Relaxed structures: Pm-3m ScAl3(100) on I-42d MgGeP2(001)

2 cells of ScAl3(100) on 1 of MgGeP2(001), with [01-1] along [100]; the film is strained by −0.4% and −0.4% in the plane and +0.5% along its normal. The learned potential PET-MAD placed the film on the substrate, for up to three pairs of terminations. DFT then relaxed up to 6 Å on each side of the interface, with the rest of the substrate held and the rest of the film rigid, and the same atoms of each slab alone.

The interface (18 Al, 7 Ge, 7 Mg, 14 P and 6 Sc atoms), relaxed in r2SCAN+rVV10:
52
Lattice="5.7457 0 0 0 5.7457 0 0 0 43.2" pbc="T T F"
P 1.785 5.027 6.516
Mg 2.581 3.058 7.806
Ge 0.434 5.415 8.159
P 4.481 4.212 9.194
P 1.267 1.479 9.298
Mg 2.942 0.008 10.543
Ge 5.731 2.866 10.656
P 1.465 4.161 11.907
P 4.308 1.596 11.956
Mg 0 0 13.257
Ge 2.873 2.873 13.257
P 1.61 1.436 14.58
P 4.136 4.309 14.58
Ge 2.873 0 15.904
Mg 0 2.873 15.904
P 4.309 1.263 17.227
P 1.436 4.483 17.227
Ge 0 0 18.551
Mg 2.873 2.873 18.551
P 1.28 1.444 19.838
P 4.47 4.326 19.897
Mg 2.882 0.082 21.224
Ge 0.039 2.869 21.165
P 1.423 4.183 22.471
P 4.344 1.7 22.565
Mg 5.601 5.601 23.831
Ge 3.009 3.151 23.869
P 1.913 1.219 24.753
Sc 2.938 4.978 26.245
Sc 0.022 2.068 26.376
Al 0.006 4.954 26.639
Al 2.86 2.085 26.708
Al 1.429 0.621 28.523
Al 4.294 0.622 28.498
Al 1.442 3.521 28.489
Al 4.325 3.553 28.49
Al 2.846 2.063 30.578
Sc 5.717 2.078 30.566
Sc 2.857 4.934 30.583
Al 5.728 4.951 30.597
Al 1.412 0.632 32.629
Al 4.285 0.635 32.63
Al 1.412 3.507 32.63
Al 4.285 3.505 32.629
Al 2.847 2.069 34.723
Sc 5.719 2.069 34.663
Sc 2.846 4.942 34.663
Al 5.72 4.942 34.723
Al 1.412 0.636 36.773
Al 4.284 0.634 36.769
Al 1.411 3.507 36.769
Al 4.285 3.509 36.773

The strained slab of Pm-3m ScAl3(100) alone (18 Al and 6 Sc atoms), relaxed in r2SCAN+rVV10:
24
Lattice="5.7457 0 0 0 5.7457 0 0 0 24" pbc="T T F"
Sc 0.033 2.109 6.82
Sc 2.906 4.982 6.82
Al 2.905 2.109 6.932
Al 0.033 4.982 6.932
Al 1.47 0.672 8.878
Al 4.342 0.673 8.878
Al 1.469 3.545 8.878
Al 4.342 3.545 8.878
Sc 0.033 2.108 10.951
Al 2.906 2.109 10.966
Al 0.033 4.981 10.966
Sc 2.906 4.981 10.951
Al 1.47 0.67 13.006
Al 4.342 0.673 13.006
Al 1.47 3.546 13.006
Al 4.343 3.543 13.006
Sc 0.03 2.107 15.04
Sc 2.903 4.98 15.04
Al 2.905 2.108 15.1
Al 0.032 4.981 15.1
Al 1.469 0.674 17.149
Al 4.342 0.673 17.145
Al 1.469 3.546 17.145
Al 4.342 3.547 17.149

The interface (18 Al, 7 Ge, 7 Mg, 14 P and 6 Sc atoms), relaxed in r2SCAN+rVV10:
52
Lattice="5.7457 0 0 0 5.7457 0 0 0 44.8" pbc="T T F"
P 1.785 5.027 7.244
Mg 2.581 3.058 8.535
Ge 0.434 5.415 8.887
P 4.481 4.212 9.923
P 1.267 1.479 10.027
Mg 2.942 0.008 11.271
Ge 5.731 2.866 11.385
P 1.465 4.161 12.636
P 4.308 1.596 12.685
Mg 0 0 13.986
Ge 2.873 2.873 13.986
P 1.61 1.436 15.309
P 4.136 4.309 15.309
Ge 2.873 0 16.633
Mg 0 2.873 16.633
P 4.309 1.263 17.956
P 1.436 4.483 17.956
Ge 0 0 19.279
Mg 2.873 2.873 19.279
P 1.27 1.443 20.577
P 4.483 4.299 20.616
Ge 0.009 2.84 21.927
Mg 2.836 5.742 21.905
P 4.28 1.589 23.236
P 1.399 4.159 23.267
Ge 3.008 3.047 24.565
Mg 5.637 5.682 24.607
P 1.722 1.439 25.78
Al 3.446 3.265 27.188
Al 3.305 0.326 27.268
Al 0.535 3.042 27.27
Al 0.33 0.087 27.388
Al 1.904 1.687 29.303
Sc 4.767 1.722 29.367
Sc 1.935 4.549 29.363
Al 4.795 4.581 29.477
Al 0.502 0.283 31.426
Al 3.354 0.262 31.429
Al 0.478 3.135 31.428
Al 3.335 3.118 31.425
Al 1.92 1.701 33.483
Sc 4.791 1.701 33.478
Sc 1.918 4.574 33.478
Al 4.793 4.574 33.483
Al 0.484 0.27 35.554
Al 3.355 0.27 35.554
Al 0.482 3.143 35.554
Al 3.357 3.143 35.554
Al 1.917 1.706 37.59
Sc 4.789 1.704 37.568
Sc 1.916 4.577 37.568
Al 4.79 4.579 37.59

The strained slab of Pm-3m ScAl3(100) alone (18 Al and 6 Sc atoms), relaxed in r2SCAN+rVV10:
24
Lattice="5.7457 0 0 0 5.7457 0 0 0 24" pbc="T T F"
Al 0.465 0.236 6.86
Al 3.337 0.236 6.861
Al 0.464 3.109 6.861
Al 3.338 3.109 6.86
Al 1.901 1.673 8.908
Sc 4.774 1.673 8.944
Sc 1.901 4.545 8.944
Al 4.774 4.545 8.908
Al 0.465 0.236 10.989
Al 3.338 0.236 10.989
Al 0.465 3.109 10.989
Al 3.338 3.109 10.989
Al 1.903 1.672 13.042
Sc 4.774 1.672 13.038
Sc 1.901 4.545 13.038
Al 4.776 4.545 13.042
Al 0.468 0.241 15.114
Al 3.338 0.241 15.114
Al 0.465 3.114 15.114
Al 3.34 3.114 15.114
Al 1.901 1.677 17.15
Sc 4.772 1.676 17.128
Sc 1.899 4.549 17.128
Al 4.774 4.55 17.15
